Relaxed structures from a DFT study of NO adsorbed on bare amorphous InGaZnO4

They can include metastable forms and reference structures, such as a clean host or a free molecule. Learned potentials proposed many of the starting structures, and made any amorphous part.

A slab (Ga12H6In12NO52Zn12, net moment 1 μB), relaxed in r2SCAN+rVV10 with the first 49 atoms held:
95
Lattice="10.829 0 0 0.3179 10.7511 0 0 0 28" pbc="T T F"
H 6.159 1.301 5.038
H 9.985 6.903 5
O 6.706 1.677 5.732
H 1.831 8.44 5.737
O 10.09 6.826 5.95
H 6.772 5.285 6.134
O 8.868 9.608 6.05
O 2.513 8.651 6.381
H 3.297 10.146 6.561
Zn 3.717 7.121 6.902
Zn 6.086 3.032 7.03
O 6.423 4.947 6.963
O 2.601 5.678 7.016
In 7.698 0.346 7.124
Zn 0.766 6.134 7.088
Ga 9.493 8.29 7.071
O 3.888 10.652 7.162
O 5.386 7.717 7.442
O 4.489 2.702 8.114
O 0.259 7.92 8.051
O 1.716 3.176 8.243
Zn 1.709 9.127 8.236
Ga 4.83 9.322 8.173
O 7.258 2.042 8.269
In 2.622 1.39 8.402
H 9.552 5.044 8.396
O 10.501 5.272 8.447
O 8.415 7.617 8.45
O 6.345 10.305 8.376
In 3.377 4.463 8.578
In 6.727 6.307 8.645
O 9.246 10.389 8.787
O 0.994 0.127 8.881
O 3.435 8.629 9.243
In 5.629 1.426 9.6
O 8.09 4.944 9.619
O 4.987 5.459 9.582
Ga 10.218 0.599 9.681
O 9.913 2.411 9.734
Zn 8.079 2.971 9.749
In 10.23 7.105 9.838
In 7.68 9.351 9.783
In 0.573 3.853 9.89
O 3.678 0.929 10.12
O 2.184 5.177 10.183
Zn 4.381 7.154 10.381
O 6.287 7.765 10.385
O 6.467 2.804 10.964
Zn 2.419 8.977 10.968
O 6.559 0.064 11.006
O 0.614 8.413 10.982
O 10.428 5.527 11.189
O 8.835 8.297 11.179
Zn 5.698 4.556 11.274
O 1.51 2.468 11.408
Ga 8.694 5.003 11.422
O 9.994 0.298 11.539
Ga 2.92 1.263 11.793
O 3.22 7.302 11.912
Ga 7.112 7.513 12.121
Ga 10.22 9.253 12.066
In 2.359 5.379 12.232
O 7.147 5.661 12.159
O 9.014 3.417 12.299
O 2.853 10.265 12.283
In 10.673 2.073 12.634
O 4.255 4.559 12.569
In 6.379 1.17 12.675
O 4.337 1.68 12.911
O 5.776 8.373 13.252
Zn 3.886 8.403 13.382
O 8.344 7.824 13.551
Ga 4.694 3.298 13.831
O 1.144 4.636 13.751
O 6.529 2.888 13.93
O 10.677 9.582 13.864
O 1.371 1.499 14.025
Ga 8.267 3.386 14.028
Zn 1.888 10.411 13.998
O 7.457 10.621 14.222
Zn 9.011 0.115 14.407
O 9.383 1.944 14.374
Ga 7.027 8.868 14.536
O 2.509 8.743 14.679
O 8.844 4.944 14.833
Zn 0.824 8.042 14.826
Ga 10.74 5.029 15.148
Ga 8.585 6.8 15.091
In 1.945 3.084 15.222
O 3.886 3.432 15.406
N 3.482 6.266 15.373
O 10.443 6.837 15.456
O 7.409 7.847 15.995
O 4.27 6.466 16.18
O 0.496 3.868 16.359

A slab (Ga12H6In12NO52Zn12, net moment 1 μB), relaxed in r2SCAN+rVV10 with the first 49 atoms held:
95
Lattice="10.829 0 0 0.3179 10.7511 0 0 0 28" pbc="T T F"
H 6.159 1.301 5.038
H 9.985 6.903 5
O 6.706 1.677 5.732
H 1.831 8.44 5.737
O 10.09 6.826 5.95
H 6.772 5.285 6.134
O 8.868 9.608 6.05
O 2.513 8.651 6.381
H 3.297 10.146 6.561
Zn 3.717 7.121 6.902
Zn 6.086 3.032 7.03
O 6.423 4.947 6.963
O 2.601 5.678 7.016
In 7.698 0.346 7.124
Zn 0.766 6.134 7.088
Ga 9.493 8.29 7.071
O 3.888 10.652 7.162
O 5.386 7.717 7.442
O 4.489 2.702 8.114
O 0.259 7.92 8.051
O 1.716 3.176 8.243
Zn 1.709 9.127 8.236
Ga 4.83 9.322 8.173
O 7.258 2.042 8.269
In 2.622 1.39 8.402
H 9.552 5.044 8.396
O 10.501 5.272 8.447
O 8.415 7.617 8.45
O 6.345 10.305 8.376
In 3.377 4.463 8.578
In 6.727 6.307 8.645
O 9.246 10.389 8.787
O 0.994 0.127 8.881
O 3.435 8.629 9.243
In 5.629 1.426 9.6
O 8.09 4.944 9.619
O 4.987 5.459 9.582
Ga 10.218 0.599 9.681
O 9.913 2.411 9.734
Zn 8.079 2.971 9.749
In 10.23 7.105 9.838
In 7.68 9.351 9.783
In 0.573 3.853 9.89
O 3.678 0.929 10.12
O 2.184 5.177 10.183
Zn 4.381 7.154 10.381
O 6.287 7.765 10.385
O 6.467 2.804 10.964
Zn 2.419 8.977 10.968
O 6.554 0.076 10.962
O 0.586 8.452 10.953
O 10.422 5.53 11.194
Zn 5.702 4.569 11.288
O 8.791 8.311 11.294
O 1.509 2.457 11.406
Ga 8.703 4.963 11.434
O 10.005 0.314 11.524
Ga 2.94 1.273 11.81
O 3.226 7.308 11.916
Ga 7.121 7.499 12.128
Ga 10.228 9.301 12.091
In 2.396 5.362 12.228
O 7.167 5.658 12.16
O 9.04 3.389 12.338
O 2.898 10.25 12.288
In 6.461 1.285 12.579
O 4.299 4.592 12.62
In 10.692 2.018 12.665
O 4.39 1.716 12.874
O 5.776 8.432 13.221
Zn 3.878 8.518 13.324
O 8.199 7.742 13.745
O 1.264 4.601 13.784
O 6.582 2.942 13.932
Ga 4.743 3.3 13.861
O 10.728 9.579 13.859
O 7.641 10.729 13.925
O 1.462 1.49 13.989
Zn 1.9 10.399 14.012
Ga 8.339 3.325 14.094
O 9.467 1.905 14.439
Ga 7.035 9.105 14.357
O 2.579 8.761 14.707
Zn 9.075 0.083 14.805
Zn 0.879 8.076 14.822
O 8.942 4.876 14.893
Ga 8.736 6.709 15.141
Ga 10.858 4.957 15.163
In 2.044 3.013 15.258
O 10.582 6.771 15.392
O 3.983 3.317 15.461
N 7.774 8.905 16.168
O 8.909 9.545 16.286
O 0.593 3.802 16.386
O 7.847 7.584 16.53

A slab (Ga12H6In12NO52Zn12, net moment 1 μB), relaxed in r2SCAN+rVV10 with the first 49 atoms held:
95
Lattice="10.829 0 0 0.3179 10.7511 0 0 0 28" pbc="T T F"
H 6.159 1.301 5.038
H 9.985 6.903 5
O 6.706 1.677 5.732
H 1.831 8.44 5.737
O 10.09 6.826 5.95
H 6.772 5.285 6.134
O 8.868 9.608 6.05
O 2.513 8.651 6.381
H 3.297 10.146 6.561
Zn 3.717 7.121 6.902
Zn 6.086 3.032 7.03
O 6.423 4.947 6.963
O 2.601 5.678 7.016
In 7.698 0.346 7.124
Zn 0.766 6.134 7.088
Ga 9.493 8.29 7.071
O 3.888 10.652 7.162
O 5.386 7.717 7.442
O 4.489 2.702 8.114
O 0.259 7.92 8.051
O 1.716 3.176 8.243
Zn 1.709 9.127 8.236
Ga 4.83 9.322 8.173
O 7.258 2.042 8.269
In 2.622 1.39 8.402
H 9.552 5.044 8.396
O 10.501 5.272 8.447
O 8.415 7.617 8.45
O 6.345 10.305 8.376
In 3.377 4.463 8.578
In 6.727 6.307 8.645
O 9.246 10.389 8.787
O 0.994 0.127 8.881
O 3.435 8.629 9.243
In 5.629 1.426 9.6
O 8.09 4.944 9.619
O 4.987 5.459 9.582
Ga 10.218 0.599 9.681
O 9.913 2.411 9.734
Zn 8.079 2.971 9.749
In 10.23 7.105 9.838
In 7.68 9.351 9.783
In 0.573 3.853 9.89
O 3.678 0.929 10.12
O 2.184 5.177 10.183
Zn 4.381 7.154 10.381
O 6.287 7.765 10.385
O 6.467 2.804 10.964
Zn 2.419 8.977 10.968
O 6.557 0.065 11.007
O 0.609 8.402 10.977
O 10.433 5.523 11.192
O 8.831 8.295 11.184
Zn 5.69 4.554 11.288
Ga 8.7 4.992 11.423
O 9.969 0.298 11.533
O 1.505 2.568 11.474
Ga 2.894 1.306 11.77
O 3.211 7.285 11.916
Ga 7.125 7.509 12.112
Ga 10.228 9.254 12.061
In 2.326 5.349 12.22
O 7.154 5.656 12.162
O 2.65 10.373 12.194
O 9.028 3.412 12.309
O 4.246 4.574 12.591
In 6.355 1.165 12.677
In 10.666 2.028 12.656
O 4.314 1.687 12.901
O 5.77 8.368 13.218
Zn 3.916 8.09 13.536
O 8.344 7.825 13.563
Ga 4.676 3.295 13.844
O 1.198 4.739 13.849
O 6.514 2.884 13.925
O 10.655 9.579 13.862
Ga 8.255 3.376 14.025
Zn 1.937 10.385 13.985
O 1.332 1.478 14.088
O 7.43 10.616 14.234
Zn 8.988 0.099 14.41
O 9.354 1.928 14.38
Ga 7.003 8.862 14.516
O 2.479 8.681 14.648
O 8.83 4.93 14.842
Zn 0.761 8.045 14.81
Ga 8.535 6.777 15.091
In 1.924 3.079 15.247
Ga 10.72 5.049 15.196
N 4.614 6.388 15.201
O 3.872 3.398 15.423
O 10.386 6.853 15.503
O 7.286 7.779 15.959
O 4.243 6.429 16.279
O 0.479 3.873 16.39

A slab (Ga12H6In12NO52Zn12, net moment 1 μB), relaxed in r2SCAN+rVV10 with the first 49 atoms held:
95
Lattice="10.829 0 0 0.3179 10.7511 0 0 0 28" pbc="T T F"
H 6.159 1.301 5.038
H 9.985 6.903 5
O 6.706 1.677 5.732
H 1.831 8.44 5.737
O 10.09 6.826 5.95
H 6.772 5.285 6.134
O 8.868 9.608 6.05
O 2.513 8.651 6.381
H 3.297 10.146 6.561
Zn 3.717 7.121 6.902
Zn 6.086 3.032 7.03
O 6.423 4.947 6.963
O 2.601 5.678 7.016
In 7.698 0.346 7.124
Zn 0.766 6.134 7.088
Ga 9.493 8.29 7.071
O 3.888 10.652 7.162
O 5.386 7.717 7.442
O 4.489 2.702 8.114
O 0.259 7.92 8.051
O 1.716 3.176 8.243
Zn 1.709 9.127 8.236
Ga 4.83 9.322 8.173
O 7.258 2.042 8.269
In 2.622 1.39 8.402
H 9.552 5.044 8.396
O 10.501 5.272 8.447
O 8.415 7.617 8.45
O 6.345 10.305 8.376
In 3.377 4.463 8.578
In 6.727 6.307 8.645
O 9.246 10.389 8.787
O 0.994 0.127 8.881
O 3.435 8.629 9.243
In 5.629 1.426 9.6
O 8.09 4.944 9.619
O 4.987 5.459 9.582
Ga 10.218 0.599 9.681
O 9.913 2.411 9.734
Zn 8.079 2.971 9.749
In 10.23 7.105 9.838
In 7.68 9.351 9.783
In 0.573 3.853 9.89
O 3.678 0.929 10.12
O 2.184 5.177 10.183
Zn 4.381 7.154 10.381
O 6.287 7.765 10.385
O 6.467 2.804 10.964
Zn 2.419 8.977 10.968
O 6.561 0.066 11.004
O 0.615 8.413 10.983
O 10.432 5.526 11.19
O 8.837 8.29 11.178
Zn 5.698 4.556 11.291
O 1.507 2.468 11.412
Ga 8.695 5.007 11.422
O 9.991 0.29 11.534
Ga 2.923 1.268 11.794
O 3.224 7.311 11.913
Ga 7.106 7.525 12.131
Ga 10.214 9.247 12.067
In 2.368 5.388 12.224
O 7.152 5.669 12.162
O 9.023 3.42 12.297
O 2.865 10.262 12.29
In 10.663 2.054 12.627
O 4.261 4.57 12.601
In 6.384 1.17 12.677
O 4.343 1.685 12.901
O 5.761 8.372 13.242
Zn 3.879 8.489 13.339
O 8.319 7.861 13.565
O 1.211 4.706 13.804
O 6.535 2.894 13.925
Ga 4.696 3.291 13.852
O 10.68 9.586 13.859
O 1.37 1.51 14.017
Ga 8.273 3.386 14.026
Zn 1.87 10.421 14.001
O 7.446 10.619 14.217
Zn 8.991 0.1 14.4
O 9.376 1.932 14.365
Ga 6.955 8.88 14.579
O 2.513 8.752 14.671
O 8.855 4.953 14.813
Zn 0.831 8.044 14.813
Ga 8.593 6.814 15.074
In 1.953 3.087 15.233
Ga 10.742 5.038 15.154
O 3.903 3.329 15.439
O 10.449 6.848 15.456
O 7.42 7.828 16.011
N 5.322 9.457 16.297
O 0.483 3.857 16.353
O 4.57 8.734 16.755
